Relaxed structures from a DFT study of a free-standing (-111) film of 8 cation layers cut from monoclinic (P21/c) ZrO2; with 4 × (O replaced by 2 F) on each face per 44 Å² cell

They can include metastable forms, forms that only their symmetry keeps from distorting, and reference structures, such as a clean host or a free molecule. Many lattices were held, and may come from another functional. Learned potentials proposed many of the starting structures, and made any amorphous part.

A film (16 F, 56 O and 32 Zr atoms), relaxed in r2SCAN+rVV10:
104
Lattice="6.7597 0 0 3.2553 6.5656 0 0 0 41.2" pbc="T T F"
F 3.759 4.472 6.984
F 1.611 1.945 7.786
F 4.077 1.142 8.093
F 5.717 5.802 8.194
F 8.393 4.647 8.434
O 5.534 3.412 8.822
Zr 3.785 4.672 8.845
O 0.151 0.138 9.052
Zr 2.115 0.969 9.339
Zr 5.501 1.515 9.474
F 3.308 2.725 9.768
Zr 6.937 4.431 9.834
O 7.428 2.387 10.224
F 7.359 6.555 10.185
O 5.146 5.408 10.468
F 9.106 4.761 10.743
O 5.233 1.934 11.447
O 2.356 1.176 11.822
O 6.966 4.305 11.989
Zr 7.183 2.073 12.347
O 0.167 0.036 12.507
Zr 5.399 5.724 12.551
Zr 8.888 5.064 12.843
O 4.067 4.141 12.854
Zr 3.883 2.108 13.011
O 7.372 6.462 13.362
O 1.897 3.037 13.569
O 5.843 2.233 13.93
O 5.173 6.12 14.607
O 9.123 5.315 14.974
O 3.642 1.885 15.174
Zr 7.121 6.238 15.51
O 6.938 4.196 15.642
Zr 2.134 3.289 15.781
Zr 5.623 2.63 15.925
O 7.59 1.732 16.081
Zr 3.879 6.257 16.192
O 4.114 4.046 16.518
O 5.392 0.61 16.71
O 5.831 6.362 17.102
O 1.924 3.733 17.776
O 5.87 2.91 18.153
O 3.641 6.04 18.353
Zr 3.888 3.828 18.676
O 3.673 1.786 18.783
Zr 5.638 0.891 18.933
Zr 2.367 0.225 19.102
O 7.588 5.894 19.246
Zr 7.377 3.852 19.362
O 0.863 1.641 19.683
O 5.393 4.772 19.885
O 2.584 3.944 20.268
O 5.426 1.333 20.931
O 2.616 0.505 21.314
O 7.146 3.635 21.517
Zr 7.392 1.425 21.838
O 3.676 5.948 21.953
Zr 5.642 5.051 22.098
Zr 2.371 4.385 22.266
O 4.337 3.49 22.417
Zr 4.122 1.448 22.523
O 7.624 5.802 22.847
O 2.139 2.366 23.047
O 6.085 1.543 23.424
O 5.434 5.48 24.098
O 2.617 4.666 24.489
O 3.895 1.231 24.682
Zr 7.386 5.584 25.008
O 7.178 3.544 25.12
Zr 2.386 2.647 25.275
Zr 5.875 1.987 25.419
O 1.071 1.081 25.558
Zr 4.144 5.604 25.69
O 4.367 3.391 26.026
O 8.902 6.527 26.226
O 6.091 5.723 26.592
O 2.166 3.042 27.27
O 6.111 2.238 27.631
O 3.892 5.38 27.838
Zr 4.124 3.167 28.189
O 3.941 1.134 28.346
Zr 5.88 0.211 28.357
Zr 5.864 6.117 28.649
O 7.841 5.239 28.692
Zr 7.584 3.203 28.853
O 1.041 0.97 29.212
O 5.651 4.1 29.378
O 2.774 3.342 29.754
F 5.661 0.512 30.457
O 6.116 6.431 30.732
O 7.338 2.887 30.976
F 3.903 5.284 31.017
Zr 1.069 0.843 31.366
F 4.698 2.548 31.431
Zr 2.506 3.758 31.727
Zr 5.892 4.304 31.861
O 7.856 5.135 32.148
Zr 4.222 0.6 32.355
O 2.473 1.861 32.378
F 6.373 0.626 32.766
F 5.547 6.036 33.007
F 3.931 4.13 33.108
F 6.396 3.326 33.413
F 4.248 0.804 34.216

A film (16 F, 56 O and 32 Zr atoms), relaxed in r2SCAN+rVV10:
104
Lattice="6.7597 0 0 3.2553 6.5656 0 0 0 41.2" pbc="T T F"
F 3.785 4.46 6.983
F 1.637 1.938 7.787
F 4.102 1.134 8.094
F 5.742 5.794 8.193
F 8.421 4.639 8.434
O 5.561 3.403 8.822
Zr 3.812 4.663 8.844
O 0.177 0.129 9.053
Zr 2.141 0.961 9.34
Zr 5.527 1.506 9.474
F 3.335 2.717 9.769
Zr 6.964 4.421 9.835
O 7.456 2.378 10.225
F 7.385 6.546 10.185
O 5.173 5.398 10.469
F 2.373 4.753 10.744
O 5.261 1.923 11.448
O 2.384 1.166 11.824
O 6.993 4.296 11.989
Zr 7.21 2.063 12.348
O 0.194 0.026 12.509
Zr 5.427 5.714 12.553
Zr 8.915 5.055 12.844
O 4.094 4.131 12.856
Zr 3.911 2.099 13.013
O 7.398 6.451 13.364
O 1.924 3.028 13.57
O 5.869 2.223 13.932
O 5.2 6.109 14.61
O 9.149 5.305 14.977
O 3.669 1.875 15.176
Zr 7.147 6.228 15.512
O 6.965 4.185 15.645
Zr 2.161 3.279 15.784
Zr 5.65 2.62 15.927
O 0.857 1.722 16.083
Zr 3.905 6.247 16.195
O 4.141 4.035 16.521
O 5.419 0.6 16.714
O 5.857 6.351 17.105
O 1.951 3.722 17.779
O 5.896 2.9 18.157
O 3.667 6.029 18.356
Zr 3.914 3.817 18.68
O 3.7 1.775 18.786
Zr 5.665 0.88 18.938
Zr 2.393 0.216 19.107
O 7.615 5.883 19.254
Zr 7.404 3.84 19.366
O 0.887 1.629 19.687
O 5.42 4.761 19.889
O 2.611 3.929 20.272
O 5.451 1.326 20.937
O 2.64 0.497 21.319
O 7.172 3.623 21.521
Zr 7.415 1.413 21.847
O 3.7 5.936 21.948
Zr 5.666 5.041 22.099
Zr 2.395 4.375 22.27
O 4.363 3.481 22.429
Zr 4.149 1.437 22.529
O 7.647 5.791 22.845
O 2.166 2.355 23.055
O 6.112 1.523 23.437
O 5.454 5.491 24.097
O 2.636 4.665 24.489
O 3.917 1.218 24.686
Zr 7.409 5.577 25.004
O 7.204 3.533 25.097
Zr 2.414 2.635 25.274
Zr 5.893 1.997 25.434
O 1.102 1.078 25.607
Zr 4.165 5.588 25.69
O 4.38 3.388 26.013
O 8.923 6.526 26.225
O 6.116 5.668 26.594
O 2.191 3.087 27.268
O 6.118 2.273 27.648
O 3.908 5.369 27.84
Zr 4.112 3.179 28.238
Zr 5.884 0.232 28.328
O 3.927 1.129 28.262
Zr 5.875 6.135 28.625
O 7.861 5.268 28.733
Zr 7.65 3.225 28.849
O 1.035 0.947 29.164
O 5.663 4.118 29.436
O 2.817 3.286 29.805
F 5.605 0.807 30.395
O 6.051 6.449 30.732
O 7.36 2.871 30.906
F 3.849 5.264 31.201
Zr 0.984 0.816 31.3
F 8.035 5.366 31.648
Zr 5.916 4.247 31.667
O 4.544 2.828 31.978
Zr 2.49 3.652 32.001
Zr 4.168 0.769 32.356
O 2.319 1.709 32.492
F 6.317 0.729 32.738
F 5.745 5.741 33.027
F 7.236 3.647 33.136
F 3.064 4.5 33.602
F 4.245 0.704 34.217

A film (16 F, 56 O and 32 Zr atoms), relaxed in r2SCAN+rVV10:
104
Lattice="6.7597 0 0 3.2553 6.5656 0 0 0 41.3" pbc="T T F"
F 3.864 4.348 7.001
F 4.7 1.229 7.786
F 1.875 1.73 7.914
F 5.71 5.714 8.285
F 8.461 4.501 8.459
F 5.669 3.39 8.783
Zr 3.792 4.618 8.845
O 0.182 0.01 9.195
Zr 5.505 1.364 9.521
Zr 2.123 0.849 9.58
F 3.483 2.626 9.677
Zr 7.04 4.542 9.96
O 7.345 6.555 10.087
O 7.419 2.347 10.275
O 5.139 5.228 10.559
F 2.366 4.603 10.816
O 5.222 1.996 11.53
O 2.348 1.135 11.877
O 6.999 4.306 12.084
Zr 7.162 2.062 12.401
O 0.157 0.003 12.505
Zr 5.395 5.685 12.644
Zr 8.895 5.049 12.934
O 4.075 4.134 13.014
Zr 3.896 2.081 13.074
O 7.368 6.451 13.442
O 1.9 3.005 13.631
O 5.85 2.175 14.012
O 5.16 6.143 14.676
O 9.117 5.31 15.047
O 3.643 1.874 15.261
Zr 7.117 6.236 15.588
O 6.928 4.186 15.681
Zr 2.132 3.274 15.845
Zr 5.618 2.625 15.998
O 7.589 1.73 16.182
Zr 3.872 6.252 16.27
O 4.109 4.044 16.587
O 5.389 0.6 16.787
O 5.826 6.339 17.177
O 1.916 3.745 17.841
O 5.863 2.91 18.223
O 3.636 6.039 18.43
Zr 3.881 3.828 18.746
O 3.665 1.784 18.846
Zr 5.633 0.891 19.006
Zr 2.361 0.224 19.176
O 7.583 5.896 19.327
Zr 7.372 3.853 19.43
O 0.857 1.642 19.755
O 5.388 4.77 19.957
O 2.578 3.94 20.339
O 5.418 1.338 21.003
O 2.61 0.505 21.386
O 7.141 3.637 21.588
Zr 7.386 1.427 21.91
O 3.669 5.949 22.022
Zr 5.636 5.051 22.169
Zr 2.365 4.386 22.338
O 4.33 3.492 22.491
Zr 4.116 1.449 22.595
O 7.618 5.804 22.92
O 2.133 2.367 23.119
O 6.079 1.543 23.496
O 5.427 5.482 24.17
O 2.611 4.667 24.562
O 3.889 1.233 24.754
Zr 7.38 5.586 25.081
O 7.173 3.545 25.191
Zr 2.38 2.648 25.348
Zr 5.869 1.988 25.492
O 1.066 1.083 25.632
Zr 4.139 5.606 25.763
O 4.361 3.393 26.1
O 8.896 6.528 26.299
O 6.086 5.724 26.666
O 2.16 3.046 27.344
O 6.106 2.24 27.706
O 3.887 5.382 27.912
Zr 4.119 3.169 28.263
Zr 5.875 0.213 28.432
O 3.936 1.136 28.42
Zr 5.859 6.119 28.723
O 7.836 5.241 28.767
Zr 7.58 3.205 28.928
O 1.037 0.972 29.287
O 5.647 4.102 29.452
O 2.769 3.344 29.829
F 5.657 0.514 30.532
O 6.112 6.435 30.809
O 7.334 2.89 31.051
F 3.9 5.286 31.092
Zr 1.066 0.846 31.442
F 4.694 2.549 31.508
Zr 2.502 3.761 31.802
Zr 5.889 4.306 31.937
O 7.853 5.137 32.224
Zr 4.217 0.603 32.437
O 2.468 1.864 32.457
F 6.368 0.628 32.842
F 5.545 6.038 33.085
F 3.928 4.134 33.182
F 6.392 3.329 33.49
F 4.246 0.802 34.299
